VCuBr2F (P2/m)

The formula and the starting structure were drawn at random, so another structure may well be more stable.

Structure relaxed by PBEsol in a DFT program. Also run on that structure: the hybrid HSE03 and r2SCAN. Relaxed separately: the machine-learned potential PET-OMat-S.

Computing times, on virtual CPUs of a shared Intel Xeon (Granite Rapids) server
Method | k-points | One run
PBEsol | 6×6×5 | 96 s on 6 CPUs
r2SCAN | 6×6×5 | 2.9 min on 4 CPUs
HSE03 | 3×3×3 | 8 min on 2 CPUs
PET-OMat-S | n/a | under 1 s on 1 CPU
One run is the wall time to compute the 10-atom cell from scratch, at fixed geometry with those k-points, plus any analysis of its bands, orbitals and charges, which differs between methods.

A machine-learned potential finds that this structure, once disturbed, distorts and gains at least 120 meV per atom. The formation energy's elemental references include the Br2 molecule. Bulk VCuBr2F was computed with one antiparallel order, which can lower its symmetry. At its relaxed geometry under PBEsol, the parallel order ends about 100 meV per magnetic atom higher, and no other order was tried.

The crystal is monoclinic (P2/m). Its 10-atom cell in POSCAR format:
VCuBr2F
1.0
-3.9481 -3.4968 0.0294
-3.9481 3.4968 0.0294
1.5776 0 -6.9179
F V Cu Br
2 2 2 4
Direct
0.75 0.25 0
0.25 0.75 0
0.5 0 0
0 0.5 0
0.5 0 0.5
0 0.5 0.5
0.8293 0.8293 0.282
0.6707 0.6707 0.718
0.3293 0.3293 0.282
0.1707 0.1707 0.718

V has 4 Br at 2.62 and 2 F at 1.97 Å; Cu has 4 Br at 2.51 Å.

At 0 K, PET-OMat-S finds it unstable against strain.

Band gap (eV): PBEsol gives 0.10, HSE03 gives 2.40, r2SCAN gives 1.08
Formation energy (eV/atom): PBEsol gives −0.931
Volume per atom (Å³): PBEsol gives 19.07, PET-OMat-S gives 21.50

The PBEsol gap is so narrow that the bands may be crossed or inverted.